Relaxed crystal structures

KF (Pm-3m), relaxed in r2SCAN+rVV10:
{"group": "Pm-3m", "cell": {"a": 3.154}, "sites": [["K", "1a", 0, 0, 0], ["F", "1b", 0.5, 0.5, 0.5]]}

K3SiF7 (P4/mbm), relaxed in r2SCAN+rVV10:
{"group": "P4/mbm", "cell": {"a": 7.543, "c": 5.488}, "sites": [["K", "2b", 0, 0, 0.5], ["K", "4g", 0.1908, 0.6908, 0], ["Si", "2c", 0, 0.5, 0.5], ["F", "2a", 0, 0, 0], ["F", "4h", 0.1582, 0.6582, 0.5], ["F", "8k", 0.3889, 0.8889, 0.2797]]}

K2BeF4 (Pnma), relaxed in r2SCAN+rVV10:
{"group": "Pnma", "cell": {"a": 7.245, "b": 5.555, "c": 9.704}, "sites": [["K", "4c", 0.6568, 0.25, 0.4056], ["K", "4c", 0.9839, 0.25, 0.6893], ["Be", "4c", 0.2354, 0.25, 0.4202], ["F", "4c", 0.0227, 0.25, 0.4122], ["F", "4c", 0.3077, 0.25, 0.5709], ["F", "8d", 0.3131, 0.0234, 0.3483]]}

K3Be2F7 (P21/c), relaxed in r2SCAN+rVV10:
{"group": "P2_1/a", "cell": {"a": 11.243, "b": 9.258, "c": 8.461, "beta": 122.12}, "sites": [["K", "4e", 0.0014, 0.0637, 0.2659], ["K", "4e", 0.1657, 0.5757, 0.2232], ["K", "4e", 0.3262, 0.9157, 0.2712], ["Be", "4e", 0.2983, 0.2433, 0.4264], ["Be", "4e", 0.1069, 0.2207, -0.0046], ["F", "4e", 0.3638, 0.3885, 0.4304], ["F", "4e", 0.1941, 0.256, 0.4909], ["F", "4e", 0.4047, 0.1226, 0.5302], ["F", "4e", 0.2044, 0.1821, 0.2134], ["F", "4e", 0.1045, 0.3848, -0.024], ["F", "4e", 0.1733, 0.15, 0.8971], ["F", "4e", 0.9588, 0.1597, 0.9266]]}

K2(BF4)F (P21/c), relaxed in r2SCAN+rVV10:
{"group": "P2_1/c", "cell": {"a": 9.659, "b": 6.75, "c": 7.1, "beta": 101.43}, "sites": [["K", "4e", 0.1509, 0.1465, 0.4101], ["K", "4e", 0.5019, 0.4988, 0.2565], ["B", "4e", 0.1776, 0.6437, 0.4214], ["F", "4e", 0.1797, 0.5214, 0.5814], ["F", "4e", 0.173, 0.5252, 0.2577], ["F", "4e", 0.2977, 0.7633, 0.4509], ["F", "4e", 0.0557, 0.7634, 0.3931], ["F", "4e", 0.4046, 0.2596, -0.0257]]}

Na2(BF4)F (P21/c), no spin, relaxed in r2SCAN+rVV10:
{"group": "P2_1/c", "cell": {"a": 8.865, "b": 6.652, "c": 6.581, "beta": 106.24}, "sites": [["Na", "4e", 0.1349, 0.1271, 0.4481], ["Na", "4e", 0.5177, 0.6325, 0.2041], ["B", "4e", 0.1924, 0.5842, 0.4696], ["F", "4e", 0.1976, 0.4663, 0.6483], ["F", "4e", 0.1178, 0.469, 0.2895], ["F", "4e", 0.3446, 0.6337, 0.4687], ["F", "4e", 0.1045, 0.7584, 0.4728], ["F", "4e", 0.3847, 0.367, 0.0713]]}

KLiF2 (Pbca), relaxed in r2SCAN+rVV10:
{"group": "Pbca", "cell": {"a": 5.18, "b": 10.473, "c": 15.969}, "sites": [["K", "8c", 0.7568, 0.0401, 0.0621], ["K", "8c", 0.8461, 0.2799, 0.1831], ["Li", "8c", 0.2549, 0.0207, 0.1899], ["Li", "8c", 0.3205, 0.2704, 0.0661], ["F", "8c", 0.6371, 0.3045, 0.0205], ["F", "8c", 0.1662, 0.4245, 0.0957], ["F", "8c", 0.4142, 0.9858, 0.2895], ["F", "8c", 0.3487, 0.1853, 0.1647]]}

K2(BF4)F (C2/c), no spin, relaxed in r2SCAN+rVV10:
{"group": "C2/c", "cell": {"a": 15.414, "b": 7.089, "c": 11.876, "beta": 123.57}, "sites": [["K", "8f", 0.5429, 0.7629, 0.4676], ["K", "8f", 0.1423, 0.3654, 0.8227], ["B", "8f", 0.3244, 0.5997, 0.19], ["F", "8f", 0.3864, 0.4907, 0.3072], ["F", "8f", 0.382, 0.7582, 0.1968], ["F", "8f", 0.2348, 0.6584, 0.1819], ["F", "8f", 0.2981, 0.493, 0.0758], ["F", "8f", 0.0268, 0.3938, 0.9046]]}

K2(BF4)F (C2/m), no spin, relaxed in r2SCAN+rVV10:
{"group": "C2/m", "cell": {"a": 13.495, "b": 5.742, "c": 7.187, "beta": 115.97}, "sites": [["K", "4i", 0.1607, 0, 0.1225], ["K", "4i", 0.5187, 0, 0.2845], ["B", "4i", 0.1649, 0, 0.6266], ["F", "4i", 0.083, 0, 0.4244], ["F", "4i", 0.2686, 0, 0.6253], ["F", "8j", 0.1556, 0.2006, 0.7317], ["F", "4g", 0, 0.2536, 0]]}

K3Be2F7 (C2/c), no spin, relaxed in r2SCAN+rVV10:
{"group": "C2/c", "cell": {"a": 9.588, "b": 5.629, "c": 14.029, "beta": 113.37}, "sites": [["K", "4a", 0, 0, 0], ["K", "8f", 0.2622, 0.4426, 0.159], ["Be", "8f", 0.9061, 0.46, 0.1464], ["F", "4e", 0, 0.616, 0.25], ["F", "8f", 0.8889, 0.6171, 0.0541], ["F", "8f", 0.7524, 0.4106, 0.1531], ["F", "8f", 0.9946, 0.2336, 0.1503]]}

K3Be2F7 (P-421m), no spin, relaxed in r2SCAN+rVV10:
{"group": "P-42_1m", "cell": {"a": 8.765, "c": 5.093}, "sites": [["K", "2a", 0, 0, 0], ["K", "4e", 0.3409, 0.1591, 0.537], ["Be", "4e", 0.1271, 0.3729, 0.8908], ["F", "2c", 0.5, 0, 0.1675], ["F", "4e", 0.145, 0.355, 0.1855], ["F", "8f", 0.0706, 0.2286, 0.7488]]}

K3BeF5 (I4/mcm), relaxed in r2SCAN+rVV10:
{"group": "I4/mcm", "cell": {"a": 7.009, "c": 10.682}, "sites": [["K", "4a", 0, 0, 0.25], ["K", "8h", 0.6769, 0.1769, 0], ["Be", "4b", 0, 0.5, 0.25], ["F", "4c", 0, 0, 0], ["F", "16l", 0.1262, 0.6262, 0.1643]]}

K3Be2F7 (P21212), no spin, relaxed in r2SCAN+rVV10:
{"group": "P2_12_12", "cell": {"a": 7.929, "b": 9.422, "c": 4.731}, "sites": [["K", "2a", 0, 0, 0.2384], ["K", "4c", 0.1305, 0.6758, 0.549], ["Be", "4c", 0.1566, 0.3989, 0.0772], ["F", "2b", 0, 0.5, 0.1636], ["F", "4c", 0.1022, 0.2505, 0.1762], ["F", "4c", 0.1749, 0.4052, 0.7564], ["F", "4c", 0.1856, 0.9522, 0.7723]]}

K3Be2F7 (C2), relaxed in r2SCAN+rVV10:
{"group": "C2", "cell": {"a": 9.383, "b": 5.82, "c": 6.87, "beta": 112.93}, "sites": [["K", "2a", 0, 0, 0], ["K", "4c", 0.2561, 0.494, 0.3005], ["Be", "4c", 0.8928, 0.5024, 0.2914], ["F", "2b", 0, 0.6483, 0.5], ["F", "4c", 0.8513, 0.6672, 0.1026], ["F", "4c", 0.7472, 0.439, 0.3294], ["F", "4c", 0.9836, 0.294, 0.2704]]}

K3Be2F7 (C2221), relaxed in r2SCAN+rVV10:
{"group": "C222_1", "cell": {"a": 9.621, "b": 5.897, "c": 12.53}, "sites": [["K", "4b", 0, 0.349, 0.25], ["K", "8c", 0.1526, 0.8439, 0.1175], ["Be", "8c", 0.8135, 0.8648, 0.1035], ["F", "4a", 0.8727, 0, 0], ["F", "8c", 0.8182, 0.0381, 0.1957], ["F", "8c", 0.6647, 0.7881, 0.0803], ["F", "8c", 0.9068, 0.6633, 0.1283]]}
